Monoclinic Na2La2Se3S from first principles

This crystal was modelled from NaAcTe2 (R-3m; itself a constructed crystal) by replacing Ac by La, then replacing Te by Se, then replacing 25% of the Se by S in an ordered pattern.

We optimised the atoms and lattice with plane-wave r2SCAN in our DFT code, keeping the symmetry. We then ran the hybrid HSE06 (VASP) on the result. For comparison we relaxed it with PBEsol (our DFT code).

Computing times, on virtual CPUs of a shared AMD EPYC server
Method | k-points | One run
r2SCAN (our DFT code) | 6×6×3 | 66 s on 1 CPU
PBEsol (our DFT code) | 6×6×3 | 41 s on 1 CPU
r2SCAN+D3(BJ)-ATM (our DFT code) | 6×6×3 | 38 s on 1 CPU
mBEEF (VASP) | 6×6×3 | not given
r2SCAN0 (VASP) | 3×3×2 | not given
HSE06 (VASP) | 3×3×2 | not given
One run is the wall time to compute the 8-atom cell from scratch, at fixed geometry with those k-points, plus any analysis of its bands, orbitals and charges, which differs between methods.

The formation energy's elemental references include the S8 molecule.

The crystal is monoclinic (Cm). Its primitive cell in fractional coordinates:
a, b, c = 4.334, 7.287, 7.508 Å; α, β, γ = 80.09°, 90°, 107.3°
Na 0.998 0.996 0.994
Na 0.5006 0.0011 0.5068
S 0.3636 0.7272 0.8795
Se 0.873 0.746 0.3747
Se 0.6287 0.2573 0.1227
Se 0.1305 0.2611 0.6242
La 0.7542 0.5084 0.7521
La 0.2514 0.5028 0.2459

Property | Method and value
Band gap (eV) | r2SCAN gives 2.61, HSE06 gives 2.99, PBEsol gives 2.14
Formation energy (eV/atom) | r2SCAN gives −2.054, PBEsol gives −1.755
Volume per atom (Å³) | r2SCAN gives 27.83, PBEsol gives 26.96
Mean static permittivity | r2SCAN gives 14.0, PBEsol gives 14.7
Bulk modulus (GPa) | PBEsol gives 37

In r2SCAN the gap is indirect; the valence edge is mainly Se p; the conduction edge is mainly La d. r2SCAN0 typically makes a semiconductor's gap 0.7 eV too wide. The hybrid r2SCAN0 in the program VASP disagrees on the band gap, giving 3.93 eV.

At 0 K, r2SCAN finds no imaginary vibration at the zone centre. Its r2SCAN energy of mixing from NaLaSe2 and NaLaS2 in the R-3m structure is +3 meV/atom.